Relaxed structures from a DFT study of HBr adsorbed on bare cubic TaN(100), distorted

They can include metastable forms and reference structures, such as a clean host or a free molecule. Learned potentials proposed many of the starting structures, and made any amorphous part.

A slab (BrHN48Ta48), relaxed in r2SCAN+rVV10 with the first 32 atoms held:
98
Lattice="12.4087 0 0 0 12.4087 0 0 0 22" pbc="T T F"
N 0 0 5
N 3.102 0 5
N 6.204 0 5
N 9.306 0 5
Ta 1.551 1.551 5
Ta 4.653 1.551 5
Ta 7.755 1.551 5
Ta 10.858 1.551 5
N 0 3.102 5
N 3.102 3.102 5
N 6.204 3.102 5
N 9.306 3.102 5
Ta 1.551 4.653 5
Ta 4.653 4.653 5
Ta 7.755 4.653 5
Ta 10.858 4.653 5
N 0 6.204 5
N 3.102 6.204 5
N 6.204 6.204 5
N 9.306 6.204 5
Ta 1.551 7.755 5
Ta 4.653 7.755 5
Ta 7.755 7.755 5
Ta 10.858 7.755 5
N 0 9.306 5
N 3.102 9.306 5
N 6.204 9.306 5
N 9.306 9.306 5
Ta 1.551 10.858 5
Ta 4.653 10.858 5
Ta 7.755 10.858 5
Ta 10.858 10.858 5
Ta 2.894 0.004 7.142
Ta 9.168 0.01 7.125
N 4.602 1.364 7.109
N 10.866 1.4 7.058
N 7.757 1.723 7.14
N 1.559 1.754 7.108
Ta 9.455 3.099 7.13
N 1.562 4.461 7.124
N 7.743 4.473 7.141
N 4.603 4.831 7.106
N 10.847 4.828 7.135
Ta 2.898 6.206 7.121
Ta 9.134 6.188 7.116
N 4.605 7.576 7.104
N 10.83 7.572 7.135
N 7.762 7.921 7.131
N 1.564 7.956 7.116
Ta 9.464 9.312 7.115
N 1.562 10.658 7.117
N 7.766 10.692 7.133
N 4.601 11.041 7.112
N 10.852 11.028 7.119
Ta 0.123 0.007 7.246
Ta 6.283 0 7.225
Ta 3.302 3.098 7.152
Ta 6.056 3.097 7.199
Ta 0.136 6.208 7.227
Ta 6.283 6.2 7.227
Ta 3.303 9.31 7.152
Ta 6.061 9.309 7.196
Ta 12.264 3.09 7.295
Ta 12.257 9.317 7.274
Ta 7.613 1.449 9.243
Ta 1.471 1.53 9.207
Ta 4.752 1.473 9.224
Ta 10.941 4.581 9.225
Ta 1.451 4.665 9.217
Ta 4.758 4.725 9.221
Ta 7.627 4.751 9.236
Ta 7.627 7.646 9.23
Ta 1.476 7.699 9.207
Ta 4.765 7.684 9.216
Ta 10.943 7.847 9.225
Ta 1.462 10.885 9.209
Ta 4.765 10.931 9.224
Ta 7.629 10.973 9.237
N 9.277 0.012 9.335
N 3.127 3.103 9.34
N 9.259 3.122 9.336
N 3.137 9.304 9.332
N 9.261 9.279 9.284
Ta 10.903 1.647 9.407
N 3.071 6.197 9.415
N 9.287 6.206 9.362
Ta 10.931 10.75 9.383
N 3.065 12.405 9.431
N 12.354 0.007 9.532
N 6.225 9.308 9.54
N 6.21 3.101 9.555
N 12.352 6.207 9.627
N 0.123 9.27 9.607
N 0.085 3.113 9.652
N 6.174 0.002 9.911
N 6.178 6.201 9.895
H 10.807 1.766 11.179
Br 10.681 10.573 11.923

A slab (BrHN48Ta48), relaxed in r2SCAN+rVV10 with the first 32 atoms held:
98
Lattice="12.4087 0 0 0 12.4087 0 0 0 22" pbc="T T F"
N 0 0 5
N 3.102 0 5
N 6.204 0 5
N 9.306 0 5
Ta 1.551 1.551 5
Ta 4.653 1.551 5
Ta 7.755 1.551 5
Ta 10.858 1.551 5
N 0 3.102 5
N 3.102 3.102 5
N 6.204 3.102 5
N 9.306 3.102 5
Ta 1.551 4.653 5
Ta 4.653 4.653 5
Ta 7.755 4.653 5
Ta 10.858 4.653 5
N 0 6.204 5
N 3.102 6.204 5
N 6.204 6.204 5
N 9.306 6.204 5
Ta 1.551 7.755 5
Ta 4.653 7.755 5
Ta 7.755 7.755 5
Ta 10.858 7.755 5
N 0 9.306 5
N 3.102 9.306 5
N 6.204 9.306 5
N 9.306 9.306 5
Ta 1.551 10.858 5
Ta 4.653 10.858 5
Ta 7.755 10.858 5
Ta 10.858 10.858 5
N 4.673 7.559 7.036
N 4.591 1.365 7.104
N 10.849 1.385 7.141
N 1.594 1.749 7.099
N 7.772 1.715 7.141
Ta 3.328 3.127 7.148
Ta 9.457 3.106 7.112
N 1.603 4.481 7.104
N 7.76 4.477 7.129
N 10.851 4.83 7.147
N 4.662 4.854 7.095
Ta 9.166 6.207 7.122
N 10.85 7.585 7.144
N 1.593 7.934 7.106
N 7.759 7.934 7.122
Ta 9.454 9.312 7.114
N 1.594 10.666 7.101
N 7.762 10.692 7.144
N 4.59 11.043 7.103
N 10.856 11.028 7.14
Ta 9.164 12.403 7.113
Ta 0.148 0.003 7.188
Ta 2.869 0.002 7.159
Ta 6.285 0.001 7.225
Ta 6.044 3.104 7.214
Ta 12.326 3.112 7.232
Ta 0.159 6.206 7.196
Ta 2.934 6.214 7.167
Ta 3.322 9.279 7.167
Ta 6.041 9.303 7.221
Ta 12.325 9.304 7.229
Ta 6.315 6.207 7.304
Ta 7.637 1.426 9.239
Ta 4.779 1.476 9.226
Ta 1.439 1.628 9.216
Ta 10.986 1.667 9.235
Ta 10.984 4.545 9.243
Ta 1.435 4.594 9.225
Ta 7.667 4.747 9.22
Ta 7.674 7.664 9.216
Ta 1.42 7.835 9.227
Ta 10.979 7.871 9.242
Ta 10.977 10.749 9.236
Ta 1.437 10.775 9.22
Ta 4.774 10.94 9.224
Ta 7.63 10.961 9.239
N 3.071 0.004 9.349
N 3.104 3.059 9.317
N 3.054 6.214 9.326
N 9.306 12.405 9.35
N 9.326 3.1 9.352
Ta 4.725 4.621 9.367
N 9.316 6.208 9.37
Ta 4.681 7.788 9.381
N 3.099 9.35 9.373
N 9.313 9.311 9.358
N 12.372 -0.001 9.54
N 6.287 3.071 9.503
N 12.377 6.211 9.546
N 6.262 9.324 9.53
N 6.147 6.22 9.607
N 0.03 3.103 9.893
N 0.014 9.315 9.916
N 6.188 12.406 9.922
H 4.606 7.924 11.149
Br 4.5 4.412 11.907

A slab (BrHN48Ta48), relaxed in r2SCAN+rVV10 with the first 32 atoms held:
98
Lattice="12.4087 0 0 0 12.4087 0 0 0 22" pbc="T T F"
N 0 0 5
N 3.102 0 5
N 6.204 0 5
N 9.306 0 5
Ta 1.551 1.551 5
Ta 4.653 1.551 5
Ta 7.755 1.551 5
Ta 10.858 1.551 5
N 0 3.102 5
N 3.102 3.102 5
N 6.204 3.102 5
N 9.306 3.102 5
Ta 1.551 4.653 5
Ta 4.653 4.653 5
Ta 7.755 4.653 5
Ta 10.858 4.653 5
N 0 6.204 5
N 3.102 6.204 5
N 6.204 6.204 5
N 9.306 6.204 5
Ta 1.551 7.755 5
Ta 4.653 7.755 5
Ta 7.755 7.755 5
Ta 10.858 7.755 5
N 0 9.306 5
N 3.102 9.306 5
N 6.204 9.306 5
N 9.306 9.306 5
Ta 1.551 10.858 5
Ta 4.653 10.858 5
Ta 7.755 10.858 5
Ta 10.858 10.858 5
N 4.577 1.376 7.103
N 10.831 1.367 7.137
N 1.597 1.743 7.097
N 7.771 1.71 7.138
Ta 9.468 3.1 7.109
N 1.59 4.486 7.102
N 7.773 4.464 7.124
N 10.849 4.83 7.14
N 4.66 4.856 7.114
Ta 2.93 6.199 7.116
Ta 9.167 6.207 7.123
N 4.658 7.543 7.103
N 10.854 7.578 7.138
N 1.592 7.915 7.115
N 7.758 7.931 7.117
Ta 9.455 9.3 7.117
N 1.593 10.665 7.1
N 7.755 10.672 7.148
N 4.574 11.031 7.109
N 10.841 11.025 7.136
Ta 9.138 12.386 7.109
Ta 3.309 3.145 7.158
Ta 6.055 3.098 7.22
Ta 12.316 3.096 7.217
Ta 0.169 6.206 7.19
Ta 3.289 9.269 7.156
Ta 6.059 9.31 7.214
Ta 12.318 9.306 7.222
Ta 0.13 12.407 7.186
Ta 2.866 12.407 7.151
Ta 6.274 12.402 7.212
Ta 6.342 6.185 7.255
Ta 7.629 1.431 9.24
Ta 4.774 1.47 9.219
Ta 1.426 1.624 9.216
Ta 10.976 1.653 9.24
Ta 1.37 4.51 9.225
Ta 10.973 4.531 9.234
Ta 7.674 4.753 9.211
Ta 7.695 7.68 9.207
Ta 1.373 7.903 9.231
Ta 4.768 7.893 9.198
Ta 10.972 7.87 9.237
Ta 10.971 10.745 9.243
Ta 1.428 10.776 9.223
Ta 4.772 10.938 9.227
Ta 7.629 10.967 9.246
N 3.103 3.054 9.336
N 9.321 3.088 9.346
Ta 4.789 4.557 9.315
N 3.065 12.407 9.341
N 9.296 12.406 9.343
N 9.324 6.204 9.365
N 3.127 9.337 9.425
N 9.307 9.315 9.368
N 6.299 3.06 9.538
N 3.033 6.245 9.454
N 12.387 6.207 9.508
N 12.366 12.4 9.541
N 6.131 6.251 9.576
N 6.272 9.332 9.606
N 6.184 -0.001 9.938
N 12.399 3.07 9.948
N 12.392 9.331 9.964
H 3.126 6.16 10.479
Br 4.441 4.599 11.903

A slab (BrHN48Ta48), relaxed in r2SCAN+rVV10 with the first 32 atoms held:
98
Lattice="12.4087 0 0 0 12.4087 0 0 0 22" pbc="T T F"
N 0 0 5
N 3.102 0 5
N 6.204 0 5
N 9.306 0 5
Ta 1.551 1.551 5
Ta 4.653 1.551 5
Ta 7.755 1.551 5
Ta 10.858 1.551 5
N 0 3.102 5
N 3.102 3.102 5
N 6.204 3.102 5
N 9.306 3.102 5
Ta 1.551 4.653 5
Ta 4.653 4.653 5
Ta 7.755 4.653 5
Ta 10.858 4.653 5
N 0 6.204 5
N 3.102 6.204 5
N 6.204 6.204 5
N 9.306 6.204 5
Ta 1.551 7.755 5
Ta 4.653 7.755 5
Ta 7.755 7.755 5
Ta 10.858 7.755 5
N 0 9.306 5
N 3.102 9.306 5
N 6.204 9.306 5
N 9.306 9.306 5
Ta 1.551 10.858 5
Ta 4.653 10.858 5
Ta 7.755 10.858 5
Ta 10.858 10.858 5
N 4.645 1.337 7.103
N 10.84 1.387 7.133
N 1.596 1.728 7.113
N 7.794 1.7 7.135
Ta 3.311 3.081 7.142
Ta 9.463 3.125 7.113
N 1.6 4.47 7.108
N 7.75 4.467 7.15
N 4.598 4.828 7.107
N 10.858 4.841 7.148
Ta 2.884 6.217 7.142
Ta 9.146 6.184 7.113
N 4.596 7.573 7.109
N 10.82 7.605 7.135
N 7.761 7.915 7.133
N 1.558 7.963 7.11
Ta 3.295 9.319 7.143
Ta 9.435 9.359 7.136
N 1.556 10.657 7.108
N 7.719 10.68 7.108
N 10.893 11.018 7.053
N 4.644 11.057 7.107
Ta 9.175 12.35 7.134
Ta 2.903 12.392 7.141
Ta 6.068 3.086 7.217
Ta 12.323 3.111 7.226
Ta 0.136 6.215 7.208
Ta 6.285 6.194 7.227
Ta 6.047 9.309 7.202
Ta 0.141 12.396 7.216
Ta 12.265 9.33 7.304
Ta 6.351 12.381 7.29
Ta 7.666 1.439 9.229
Ta 1.425 1.639 9.221
Ta 4.705 1.594 9.195
Ta 10.978 1.681 9.237
Ta 1.438 4.589 9.226
Ta 10.973 4.559 9.244
Ta 4.766 4.723 9.226
Ta 7.63 4.75 9.248
Ta 4.768 7.649 9.219
Ta 7.63 7.627 9.237
Ta 1.471 7.751 9.206
Ta 10.952 7.85 9.227
Ta 4.741 10.831 9.204
Ta 1.466 10.886 9.205
N 9.339 0.026 9.33
N 9.278 9.274 9.332
N 3.057 0.018 9.366
N 3.124 3.123 9.398
N 9.313 3.11 9.357
N 3.068 6.189 9.388
N 9.296 6.194 9.358
N 3.137 9.29 9.365
Ta 10.927 10.775 9.408
Ta 7.668 10.948 9.394
N 12.378 0.031 9.529
N 6.215 9.265 9.486
N 6.074 0.04 9.615
N 6.243 3.097 9.579
N 12.371 6.205 9.582
N 0.099 9.291 9.659
N 0.019 3.121 9.908
N 6.181 6.19 9.92
H 10.897 10.681 11.178
Br 7.688 10.972 11.945

A slab (BrHN48Ta48), relaxed in r2SCAN+rVV10 with the first 32 atoms held:
98
Lattice="12.4087 0 0 0 12.4087 0 0 0 22" pbc="T T F"
N 0 0 5
N 3.102 0 5
N 6.204 0 5
N 9.306 0 5
Ta 1.551 1.551 5
Ta 4.653 1.551 5
Ta 7.755 1.551 5
Ta 10.858 1.551 5
N 0 3.102 5
N 3.102 3.102 5
N 6.204 3.102 5
N 9.306 3.102 5
Ta 1.551 4.653 5
Ta 4.653 4.653 5
Ta 7.755 4.653 5
Ta 10.858 4.653 5
N 0 6.204 5
N 3.102 6.204 5
N 6.204 6.204 5
N 9.306 6.204 5
Ta 1.551 7.755 5
Ta 4.653 7.755 5
Ta 7.755 7.755 5
Ta 10.858 7.755 5
N 0 9.306 5
N 3.102 9.306 5
N 6.204 9.306 5
N 9.306 9.306 5
Ta 1.551 10.858 5
Ta 4.653 10.858 5
Ta 7.755 10.858 5
Ta 10.858 10.858 5
Ta 9.144 0.009 7.108
N 4.601 1.368 7.104
N 10.849 1.385 7.138
N 1.617 1.733 7.106
N 7.776 1.736 7.142
Ta 3.326 3.118 7.142
Ta 9.477 3.113 7.116
N 1.626 4.493 7.116
N 7.768 4.481 7.125
N 10.856 4.834 7.149
N 4.642 4.861 7.092
Ta 9.157 6.207 7.125
Ta 2.928 6.252 7.146
N 4.661 7.571 7.119
N 10.853 7.576 7.131
N 7.754 7.939 7.12
N 1.552 7.962 7.107
Ta 3.297 9.276 7.111
Ta 9.449 9.298 7.119
N 1.575 10.651 7.118
N 7.771 10.687 7.137
N 4.592 11.02 7.108
N 10.831 11.038 7.131
Ta 0.133 0.003 7.212
Ta 6.291 0.008 7.213
Ta 6.074 3.105 7.207
Ta 12.343 3.11 7.217
Ta 0.144 6.199 7.208
Ta 6.027 9.308 7.196
Ta 12.279 9.309 7.244
Ta 2.901 12.388 7.154
Ta 6.32 6.217 7.267
Ta 4.775 1.467 9.226
Ta 1.431 1.625 9.225
Ta 10.972 1.67 9.241
Ta 1.428 4.58 9.229
Ta 4.731 4.642 9.197
Ta 10.987 4.553 9.246
Ta 7.706 4.717 9.226
Ta 1.417 7.653 9.198
Ta 7.673 7.657 9.216
Ta 10.946 7.844 9.217
Ta 10.937 10.771 9.216
Ta 1.403 10.959 9.203
Ta 4.83 11.022 9.225
Ta 7.637 10.987 9.237
Ta 7.626 1.44 9.25
N 3.066 6.164 9.345
Ta 4.835 7.646 9.34
N 3.067 0.016 9.399
N 9.298 0.014 9.351
N 3.135 3.088 9.369
N 9.312 3.105 9.362
N 9.319 6.192 9.377
N 9.299 9.313 9.357
N 3.09 9.367 9.413
N 6.252 9.332 9.464
N 12.328 0.037 9.6
N 6.249 3.095 9.564
N 12.348 6.179 9.613
N 6.235 6.108 9.721
N 0.083 9.31 9.662
N 0.021 3.1 9.929
N 6.219 0.025 9.985
H 3.161 9.264 10.437
Br 4.459 7.894 11.916

A slab (BrHN48Ta48), relaxed in r2SCAN+rVV10 with the first 32 atoms held:
98
Lattice="12.4087 0 0 0 12.4087 0 0 0 22" pbc="T T F"
N 0 0 5
N 3.102 0 5
N 6.204 0 5
N 9.306 0 5
Ta 1.551 1.551 5
Ta 4.653 1.551 5
Ta 7.755 1.551 5
Ta 10.858 1.551 5
N 0 3.102 5
N 3.102 3.102 5
N 6.204 3.102 5
N 9.306 3.102 5
Ta 1.551 4.653 5
Ta 4.653 4.653 5
Ta 7.755 4.653 5
Ta 10.858 4.653 5
N 0 6.204 5
N 3.102 6.204 5
N 6.204 6.204 5
N 9.306 6.204 5
Ta 1.551 7.755 5
Ta 4.653 7.755 5
Ta 7.755 7.755 5
Ta 10.858 7.755 5
N 0 9.306 5
N 3.102 9.306 5
N 6.204 9.306 5
N 9.306 9.306 5
Ta 1.551 10.858 5
Ta 4.653 10.858 5
Ta 7.755 10.858 5
Ta 10.858 10.858 5
N 4.597 1.352 7.104
N 1.613 1.716 7.114
N 7.766 1.714 7.141
Ta 9.458 3.11 7.114
N 1.613 4.488 7.135
N 7.752 4.468 7.139
N 4.608 4.843 7.106
Ta 2.895 6.234 7.149
Ta 9.162 6.184 7.102
N 4.626 7.565 7.094
N 10.834 7.594 7.127
N 1.577 7.951 7.099
Ta 9.439 9.328 7.116
N 1.581 10.652 7.107
N 7.742 10.684 7.142
N 4.622 11.029 7.096
Ta 2.894 12.366 7.142
Ta 9.161 12.391 7.113
Ta 6.293 0.001 7.235
N 10.852 1.39 7.159
Ta 3.318 3.099 7.16
Ta 6.056 3.094 7.202
N 10.859 4.806 7.164
Ta 0.147 6.194 7.189
Ta 6.298 6.199 7.235
N 7.767 7.92 7.15
Ta 3.305 9.296 7.164
Ta 6.051 9.298 7.21
Ta 12.306 9.313 7.237
N 10.851 11.036 7.154
Ta 0.147 12.404 7.191
Ta 12.324 3.119 7.256
Ta 7.634 1.443 9.238
Ta 4.768 1.486 9.222
Ta 1.449 1.626 9.22
Ta 10.989 1.656 9.248
Ta 1.411 4.523 9.241
Ta 4.764 4.714 9.221
Ta 7.635 4.765 9.238
Ta 7.626 7.643 9.242
Ta 4.763 7.697 9.214
Ta 1.441 7.835 9.212
Ta 10.981 7.872 9.23
Ta 1.439 10.793 9.222
Ta 10.985 10.75 9.248
Ta 4.768 10.919 9.216
Ta 7.636 10.971 9.236
N 3.067 0.016 9.348
N 9.305 0.009 9.342
N 9.293 3.082 9.3
N 3.06 6.182 9.336
N 9.292 6.217 9.285
N 3.142 3.098 9.389
Ta 10.96 4.538 9.419
N 3.137 9.31 9.389
N 9.314 9.309 9.354
N 12.4 6.212 9.475
N 6.242 3.101 9.557
N 6.24 9.307 9.562
N 12.381 12.401 9.564
N 6.163 6.207 9.88
N 0.031 9.307 9.889
N 6.171 12.405 9.886
N 0.065 3.016 10.241
H 0.021 3.014 11.269
Br 10.51 4.782 11.963

A slab (BrHN48Ta48), relaxed in r2SCAN+rVV10 with the first 32 atoms held:
98
Lattice="12.4087 0 0 0 12.4087 0 0 0 22" pbc="T T F"
N 0 0 5
N 3.102 0 5
N 6.204 0 5
N 9.306 0 5
Ta 1.551 1.551 5
Ta 4.653 1.551 5
Ta 7.755 1.551 5
Ta 10.858 1.551 5
N 0 3.102 5
N 3.102 3.102 5
N 6.204 3.102 5
N 9.306 3.102 5
Ta 1.551 4.653 5
Ta 4.653 4.653 5
Ta 7.755 4.653 5
Ta 10.858 4.653 5
N 0 6.204 5
N 3.102 6.204 5
N 6.204 6.204 5
N 9.306 6.204 5
Ta 1.551 7.755 5
Ta 4.653 7.755 5
Ta 7.755 7.755 5
Ta 10.858 7.755 5
N 0 9.306 5
N 3.102 9.306 5
N 6.204 9.306 5
N 9.306 9.306 5
Ta 1.551 10.858 5
Ta 4.653 10.858 5
Ta 7.755 10.858 5
Ta 10.858 10.858 5
N 4.592 1.388 7.108
N 10.832 1.371 7.132
N 7.769 1.722 7.137
N 1.575 1.758 7.118
Ta 3.296 3.133 7.112
Ta 9.448 3.11 7.118
N 1.552 4.447 7.108
N 7.753 4.47 7.12
N 4.66 4.838 7.119
N 10.852 4.832 7.132
Ta 2.928 6.157 7.147
Ta 9.158 6.201 7.124
N 4.642 7.548 7.092
N 10.856 7.575 7.149
N 1.625 7.915 7.115
N 7.768 7.928 7.123
Ta 3.326 9.291 7.142
Ta 9.476 9.296 7.115
N 1.617 10.675 7.106
N 7.776 10.673 7.142
N 4.6 11.041 7.104
N 10.849 11.023 7.139
Ta 9.145 12.401 7.107
Ta 2.901 0.02 7.154
Ta 6.026 3.101 7.197
Ta 12.279 3.099 7.244
Ta 0.144 6.209 7.208
Ta 6.073 9.303 7.206
Ta 12.343 9.298 7.217
Ta 0.134 12.405 7.211
Ta 6.291 12.401 7.214
Ta 6.32 6.192 7.268
Ta 1.403 1.449 9.203
Ta 4.83 1.388 9.225
Ta 7.637 1.422 9.236
Ta 10.937 1.638 9.216
Ta 10.947 4.564 9.218
Ta 1.416 4.755 9.198
Ta 7.674 4.752 9.217
Ta 7.706 7.693 9.225
Ta 1.428 7.828 9.228
Ta 4.732 7.768 9.197
Ta 10.989 7.854 9.246
Ta 10.973 10.738 9.241
Ta 1.431 10.783 9.225
Ta 4.775 10.941 9.226
Ta 7.627 10.967 9.249
Ta 4.835 4.763 9.341
N 3.067 6.244 9.345
N 3.092 3.041 9.415
N 9.3 3.096 9.357
N 9.319 6.216 9.377
N 3.134 9.32 9.369
N 9.313 9.302 9.361
N 3.067 12.392 9.399
N 9.297 12.395 9.351
N 6.252 3.077 9.464
N 12.349 6.229 9.615
N 6.248 9.314 9.565
N 12.328 12.372 9.598
N 0.084 3.098 9.664
N 6.236 6.301 9.721
N 0.021 9.308 9.929
N 6.219 12.384 9.983
H 3.159 3.144 10.438
Br 4.459 4.518 11.916

A slab (BrHN48Ta48), relaxed in r2SCAN+rVV10 with the first 32 atoms held:
98
Lattice="12.4087 0 0 0 12.4087 0 0 0 22" pbc="T T F"
N 0 0 5
N 3.102 0 5
N 6.204 0 5
N 9.306 0 5
Ta 1.551 1.551 5
Ta 4.653 1.551 5
Ta 7.755 1.551 5
Ta 10.858 1.551 5
N 0 3.102 5
N 3.102 3.102 5
N 6.204 3.102 5
N 9.306 3.102 5
Ta 1.551 4.653 5
Ta 4.653 4.653 5
Ta 7.755 4.653 5
Ta 10.858 4.653 5
N 0 6.204 5
N 3.102 6.204 5
N 6.204 6.204 5
N 9.306 6.204 5
Ta 1.551 7.755 5
Ta 4.653 7.755 5
Ta 7.755 7.755 5
Ta 10.858 7.755 5
N 0 9.306 5
N 3.102 9.306 5
N 6.204 9.306 5
N 9.306 9.306 5
Ta 1.551 10.858 5
Ta 4.653 10.858 5
Ta 7.755 10.858 5
Ta 10.858 10.858 5
Ta 9.156 0.054 7.137
N 4.64 1.351 7.107
N 1.609 1.707 7.113
N 7.734 1.745 7.096
Ta 3.285 3.1 7.14
Ta 9.466 3.077 7.115
N 7.759 4.448 7.12
N 1.611 4.485 7.104
N 4.618 4.857 7.13
Ta 9.151 6.149 7.12
Ta 2.908 6.219 7.148
N 10.838 7.553 7.13
N 1.573 7.945 7.109
N 7.821 7.893 7.113
Ta 3.31 9.313 7.108
Ta 9.491 9.304 7.134
N 1.577 10.656 7.103
N 7.83 10.718 7.124
N 10.839 11.052 7.129
Ta 2.92 12.383 7.137
Ta 0.146 0.001 7.219
N 10.88 1.382 7.159
Ta 6.061 3.106 7.233
Ta 12.342 3.095 7.229
N 10.852 4.797 7.157
Ta 0.137 6.191 7.209
Ta 6.332 6.204 7.234
N 4.651 7.586 7.165
Ta 6.139 9.319 7.238
Ta 12.305 9.304 7.234
N 4.659 11.02 7.161
Ta 6.333 12.383 7.246
Ta 7.701 1.484 9.195
Ta 1.447 1.634 9.232
Ta 4.748 1.626 9.206
Ta 1.449 4.571 9.224
Ta 4.753 4.604 9.22
Ta 7.667 4.724 9.211
Ta 1.454 7.772 9.207
Ta 7.659 7.796 9.231
Ta 10.959 7.842 9.227
Ta 1.464 10.848 9.208
Ta 7.632 10.759 9.247
Ta 10.957 10.765 9.228
N 3.089 0.008 9.269
Ta 11.02 1.665 9.261
Ta 11.015 4.53 9.256
N 3.094 6.217 9.322
N 9.287 6.219 9.323
Ta 4.79 7.839 9.261
N 3.102 9.276 9.319
N 9.284 12.378 9.329
N 3.13 3.107 9.432
N 9.332 3.103 9.364
N 9.324 9.298 9.431
Ta 4.757 10.779 9.416
N 6.184 0.004 9.566
N 12.381 0.003 9.574
N 6.288 3.102 9.647
N 12.375 6.196 9.573
N 6.163 6.212 9.658
N 0.049 9.305 9.771
N 0.033 3.103 9.982
N 6.285 9.227 10.242
H 6.243 9.228 11.27
Br 4.242 10.954 11.96

A slab (BrHN48Ta48), relaxed in r2SCAN+rVV10 with the first 32 atoms held:
98
Lattice="12.4087 0 0 0 12.4087 0 0 0 22" pbc="T T F"
N 0 0 5
N 3.102 0 5
N 6.204 0 5
N 9.306 0 5
Ta 1.551 1.551 5
Ta 4.653 1.551 5
Ta 7.755 1.551 5
Ta 10.858 1.551 5
N 0 3.102 5
N 3.102 3.102 5
N 6.204 3.102 5
N 9.306 3.102 5
Ta 1.551 4.653 5
Ta 4.653 4.653 5
Ta 7.755 4.653 5
Ta 10.858 4.653 5
N 0 6.204 5
N 3.102 6.204 5
N 6.204 6.204 5
N 9.306 6.204 5
Ta 1.551 7.755 5
Ta 4.653 7.755 5
Ta 7.755 7.755 5
Ta 10.858 7.755 5
N 0 9.306 5
N 3.102 9.306 5
N 6.204 9.306 5
N 9.306 9.306 5
Ta 1.551 10.858 5
Ta 4.653 10.858 5
Ta 7.755 10.858 5
Ta 10.858 10.858 5
N 4.603 1.356 7.112
N 10.847 1.396 7.147
N 1.618 1.72 7.121
N 7.769 1.722 7.147
Ta 9.441 3.116 7.116
N 1.601 4.484 7.114
N 7.752 4.48 7.147
N 4.608 4.848 7.096
Ta 9.16 6.199 7.109
N 4.607 7.573 7.1
N 10.83 7.6 7.14
N 7.768 7.925 7.141
N 1.59 7.952 7.104
Ta 9.439 9.331 7.115
N 1.581 10.661 7.105
N 7.742 10.689 7.14
N 4.629 11.042 7.094
N 10.854 11.038 7.147
Ta 9.162 12.395 7.109
Ta 0.152 0.001 7.194
Ta 6.295 0.005 7.24
Ta 3.318 3.104 7.159
Ta 6.053 3.098 7.2
Ta 12.363 3.128 7.25
N 10.861 4.82 7.165
Ta 0.155 6.205 7.195
Ta 2.875 6.216 7.151
Ta 6.29 6.203 7.234
Ta 3.311 9.314 7.161
Ta 6.046 9.301 7.205
Ta 12.314 9.313 7.24
Ta 2.895 12.376 7.152
Ta 7.631 1.444 9.243
Ta 4.767 1.479 9.224
Ta 10.959 1.639 9.225
Ta 1.417 1.658 9.233
Ta 4.766 4.716 9.22
Ta 7.629 4.764 9.245
Ta 7.631 7.641 9.236
Ta 4.778 7.687 9.219
Ta 1.428 7.833 9.221
Ta 10.976 7.88 9.237
Ta 1.433 10.798 9.224
Ta 10.98 10.754 9.244
Ta 4.764 10.915 9.214
Ta 7.637 10.97 9.236
N 3.061 0.022 9.346
N 9.306 0.01 9.349
N 3.15 3.086 9.334
Ta 10.985 4.543 9.251
N 3.088 6.22 9.279
N 9.297 6.195 9.339
N 9.303 3.105 9.354
Ta 1.442 4.567 9.398
N 3.133 9.304 9.372
N 9.307 9.312 9.355
N 12.345 6.224 9.505
N 12.375 0.002 9.558
N 6.239 3.097 9.553
N 6.244 9.309 9.555
N 6.172 6.204 9.895
N 0.022 9.315 9.898
N 6.173 12.401 9.883
N 12.329 3.039 10.219
H 12.333 3.054 11.249
Br 1.855 4.829 11.948

A slab (BrHN48Ta48), relaxed in r2SCAN+rVV10 with the first 32 atoms held:
98
Lattice="12.4087 0 0 0 12.4087 0 0 0 22" pbc="T T F"
N 0 0 5
N 3.102 0 5
N 6.204 0 5
N 9.306 0 5
Ta 1.551 1.551 5
Ta 4.653 1.551 5
Ta 7.755 1.551 5
Ta 10.858 1.551 5
N 0 3.102 5
N 3.102 3.102 5
N 6.204 3.102 5
N 9.306 3.102 5
Ta 1.551 4.653 5
Ta 4.653 4.653 5
Ta 7.755 4.653 5
Ta 10.858 4.653 5
N 0 6.204 5
N 3.102 6.204 5
N 6.204 6.204 5
N 9.306 6.204 5
Ta 1.551 7.755 5
Ta 4.653 7.755 5
Ta 7.755 7.755 5
Ta 10.858 7.755 5
N 0 9.306 5
N 3.102 9.306 5
N 6.204 9.306 5
N 9.306 9.306 5
Ta 1.551 10.858 5
Ta 4.653 10.858 5
Ta 7.755 10.858 5
Ta 10.858 10.858 5
Ta 9.121 0.017 7.141
N 4.624 1.36 7.125
N 1.61 1.725 7.105
N 7.766 1.751 7.094
Ta 3.285 3.112 7.148
Ta 9.465 3.152 7.119
N 1.595 4.489 7.106
N 7.736 4.473 7.097
N 4.656 4.861 7.107
Ta 9.148 6.164 7.124
N 4.643 7.573 7.129
N 10.837 7.564 7.143
N 1.6 7.942 7.104
N 7.83 7.907 7.096
Ta 3.3 9.309 7.117
Ta 9.494 9.305 7.133
N 1.589 10.683 7.101
N 7.807 10.693 7.104
N 4.632 11.049 7.146
N 10.83 11.056 7.142
Ta 0.119 0.015 7.199
Ta 6.328 0 7.217
N 10.813 1.395 7.163
Ta 6.078 3.111 7.244
Ta 12.337 3.095 7.207
N 10.876 4.84 7.15
Ta 0.155 6.21 7.196
Ta 2.925 6.211 7.154
Ta 6.38 6.21 7.217
Ta 6.129 9.315 7.201
Ta 12.325 9.315 7.204
Ta 2.907 12.405 7.158
Ta 7.694 1.49 9.188
Ta 1.449 1.63 9.226
Ta 4.718 1.604 9.227
Ta 11.058 4.49 9.245
Ta 1.459 4.562 9.221
Ta 4.733 4.573 9.206
Ta 1.466 7.831 9.21
Ta 4.78 7.872 9.235
Ta 7.598 7.913 9.22
Ta 11.04 7.916 9.232
Ta 1.462 10.821 9.213
Ta 7.646 10.788 9.223
Ta 10.989 10.781 9.239
N 3.087 0.005 9.329
Ta 11.015 1.651 9.259
N 9.346 3.074 9.335
Ta 7.594 4.568 9.324
N 3.092 6.211 9.315
Ta 4.795 10.761 9.255
N 9.29 12.394 9.339
N 9.345 6.27 9.394
N 3.129 9.325 9.406
N 9.337 9.317 9.412
N 3.12 3.091 9.456
N 6.152 6.235 9.484
N 12.394 6.209 9.527
N 12.391 0.007 9.575
N 6.163 12.4 9.6
N 6.205 3.017 9.656
N 0.064 9.343 9.883
N 0.05 3.081 9.977
N 6.202 9.324 9.975
H 9.293 6.145 10.415
Br 7.959 4.789 11.898
